Relaxed crystal structures

Sc6WO12 (R-3), relaxed in r2SCAN:
{"group": "R-3", "cell": {"a": 9.242, "c": 8.728}, "sites": [["Sc", "18f", 0.0331, 0.2498, 0.639], ["W", "3a", 0, 0, 0], ["O", "18f", 0.0243, 0.1848, 0.8796], ["O", "18f", 0.0242, 0.2169, 0.3945]]}

Y2TiO5 (Pnma), relaxed in r2SCAN:
{"group": "Pnma", "cell": {"a": 10.34, "b": 3.687, "c": 11.242}, "sites": [["Y", "4c", 0.1158, 0.25, 0.2232], ["Y", "4c", 0.1363, 0.25, 0.5563], ["Ti", "4c", 0.1735, 0.25, 0.8809], ["O", "4c", 0.0063, 0.25, 0.846], ["O", "4c", 0.2248, 0.25, 0.0429], ["O", "4c", 0.256, 0.25, 0.7299], ["O", "4c", 0.2653, 0.25, 0.3836], ["O", "4c", 0.4944, 0.25, 0.1052]]}
